Relaxed structures: Pm-3m ThTe(110) on Fm-3m GeTe(100)

5 cells of ThTe(110) on 6 of GeTe(100), with [1-1-2] along [01-3]; the film is strained by +3.5% and −2.4% in the plane and −0.2% along its normal. The learned potential PET-MAD placed the film on the substrate, for up to three pairs of terminations. DFT then relaxed up to 6 Å on each side of the interface, with the rest of the substrate held and the rest of the film rigid, and the same atoms of each slab alone.

The interface (48 Ge, 73 Te and 25 Th atoms), relaxed in r2SCAN+rVV10:
146
Lattice="4.2036 8.4071 0 -8.4071 8.4071 0 0 0 48" pbc="T T F"
Te 0.001 4.084 6.622
Te -4.203 8.287 6.622
Te 0.001 8.287 6.622
Te -4.203 12.491 6.622
Te 0.001 12.491 6.622
Te -4.203 16.695 6.622
Ge -2.101 2.268 6.793
Ge -6.304 6.472 6.793
Ge -2.101 6.472 6.793
Ge 2.103 6.472 6.793
Ge -6.304 10.676 6.793
Ge -2.101 10.676 6.793
Ge -0.004 0.091 9.456
Ge -4.208 4.295 9.456
Ge -0.004 4.295 9.456
Ge -4.208 8.499 9.456
Ge -0.004 8.499 9.456
Ge -4.208 12.702 9.456
Te -2.101 6.205 9.575
Te 2.103 6.205 9.575
Te -6.305 10.408 9.575
Te -2.101 10.408 9.575
Te 2.103 10.408 9.575
Te -2.101 14.612 9.575
Te 0 0 12.598
Ge -2.102 2.102 12.598
Te -4.204 4.204 12.598
Te 0 4.204 12.598
Ge -6.305 6.305 12.598
Ge -2.102 6.305 12.598
Ge 2.102 6.305 12.598
Te -4.204 8.407 12.598
Te 0 8.407 12.598
Ge -6.305 10.509 12.598
Ge -2.102 10.509 12.598
Te -4.204 12.611 12.598
Ge 0 0 15.57
Te -2.102 2.102 15.57
Ge -4.204 4.204 15.57
Ge 0 4.204 15.57
Te -6.305 6.305 15.57
Te -2.102 6.305 15.57
Te 2.102 6.305 15.57
Ge -4.204 8.407 15.57
Ge 0 8.407 15.57
Te -6.305 10.509 15.57
Te -2.102 10.509 15.57
Ge -4.204 12.611 15.57
Te 0 0 18.543
Ge -2.102 2.102 18.543
Te -4.204 4.204 18.543
Te 0 4.204 18.543
Ge -6.305 6.305 18.543
Ge -2.102 6.305 18.543
Ge 2.102 6.305 18.543
Te -4.204 8.407 18.543
Te 0 8.407 18.543
Ge -6.305 10.509 18.543
Ge -2.102 10.509 18.543
Te -4.204 12.611 18.543
Ge 0 0 21.515
Te -2.102 2.102 21.515
Ge -4.204 4.204 21.515
Ge 0 4.204 21.515
Te -6.305 6.305 21.515
Te -2.102 6.305 21.515
Te 2.102 6.305 21.515
Ge -4.204 8.407 21.515
Ge 0 8.407 21.515
Te -6.305 10.509 21.515
Te -2.102 10.509 21.515
Ge -4.204 12.611 21.515
Ge -1.964 2.143 24.381
Ge -6.144 6.356 24.369
Te -4.25 8.379 24.428
Te 0.018 8.37 24.418
Te -0.023 4.204 24.489
Ge -1.968 6.419 24.493
Ge -1.918 10.386 24.476
Ge -6.177 10.579 24.466
Te -4.194 12.547 24.522
Te -4.205 16.772 24.541
Ge 2.319 6.235 24.572
Te -0.028 12.546 24.608
Te -2.096 6.324 27.325
Ge -8.295 8.449 27.341
Ge -4.048 4.321 27.424
Ge 0.222 4.33 27.494
Te 2.22 6.188 27.498
Te -2.151 10.285 27.509
Te -6.447 10.54 27.51
Te -2.091 2.143 27.575
Ge -4.146 12.418 27.607
Te -2.278 14.623 27.74
Ge -3.917 8.244 27.89
Ge 0.173 8.678 27.917
Th -1.744 8.613 30.37
Th -4.3 13.723 30.433
Th 0.779 3.443 30.475
Th -5.083 6.962 30.549
Th 1.51 10.251 30.649
Te -2.204 5.173 30.742
Te -8.123 8.595 30.654
Te -4.7 10.294 30.747
Te -1.355 11.988 30.735
Te 1.114 6.87 30.799
Te -0.933 2.701 33.322
Th -3.9 4.391 33.341
Te -3.46 7.742 33.327
Th 2.831 7.744 33.325
Th -6.411 9.421 33.303
Te -0.132 9.421 33.349
Th -3.057 11.121 33.326
Te -5.991 12.791 33.271
Te -2.638 14.47 33.295
Th -0.529 6.034 33.357
Th 0.728 3.537 36.047
Te -2.214 5.218 36.047
Th -5.157 6.899 36.047
Te 1.149 6.899 36.047
Te -8.099 8.581 36.047
Th -1.794 8.581 36.047
Te -4.736 10.262 36.047
Th 1.569 10.262 36.047
Te -1.374 11.944 36.047
Th -4.316 13.625 36.047
Te -0.958 2.696 38.715
Te -3.48 7.74 38.715
Te -0.117 9.422 38.715
Te -6.002 12.784 38.715
Te -2.64 14.466 38.715
Th -3.898 4.378 38.782
Th -0.535 6.059 38.782
Th 2.828 7.741 38.782
Th -6.42 9.422 38.782
Th -3.057 11.103 38.782
Th 0.717 3.538 41.247
Th -5.168 6.901 41.247
Th -1.805 8.582 41.247
Th 1.558 10.264 41.247
Th -4.327 13.627 41.247
Te -2.222 5.218 41.547
Te 1.141 6.9 41.547
Te -8.107 8.581 41.547
Te -4.744 10.263 41.547
Te -1.382 11.944 41.547

The strained slab of Pm-3m ThTe(110) alone (25 Te and 25 Th atoms), relaxed in r2SCAN+rVV10:
50
Lattice="4.2036 8.4071 0 -8.4071 8.4071 0 0 0 24" pbc="T T F"
Te -2.247 5.194 6.509
Te 1.116 6.876 6.509
Te -8.132 8.557 6.509
Te -4.769 10.239 6.509
Te -1.406 11.92 6.509
Th 0.696 3.515 6.741
Th -5.189 6.877 6.741
Th -1.827 8.559 6.741
Th 1.536 10.24 6.741
Th -4.349 13.603 6.741
Th -3.928 4.354 9.241
Th -0.565 6.035 9.241
Th 2.798 7.716 9.241
Th -6.45 9.398 9.241
Th -3.087 11.079 9.241
Te -0.985 2.672 9.301
Te -3.507 7.717 9.301
Te -0.145 9.398 9.301
Te -6.03 12.761 9.301
Te -2.667 14.442 9.301
Th 0.697 3.513 12
Te -2.245 5.194 12
Th -5.188 6.876 12
Te 1.118 6.876 12
Te -8.13 8.557 12
Th -1.825 8.557 12
Te -4.767 10.238 12
Th 1.538 10.238 12
Te -1.405 11.92 12
Th -4.347 13.601 12
Te -0.989 2.672 14.667
Th -3.929 4.354 14.735
Th -0.566 6.035 14.735
Te -3.511 7.716 14.667
Th 2.797 7.717 14.735
Th -6.451 9.398 14.735
Te -0.148 9.398 14.667
Th -3.088 11.079 14.735
Te -6.033 12.761 14.667
Te -2.67 14.442 14.667
Th 0.686 3.514 17.2
Th -5.199 6.877 17.2
Th -1.836 8.559 17.2
Th 1.527 10.24 17.2
Th -4.358 13.603 17.2
Te -2.253 5.194 17.499
Te 1.11 6.876 17.499
Te -8.138 8.557 17.499
Te -4.775 10.239 17.499
Te -1.413 11.92 17.499
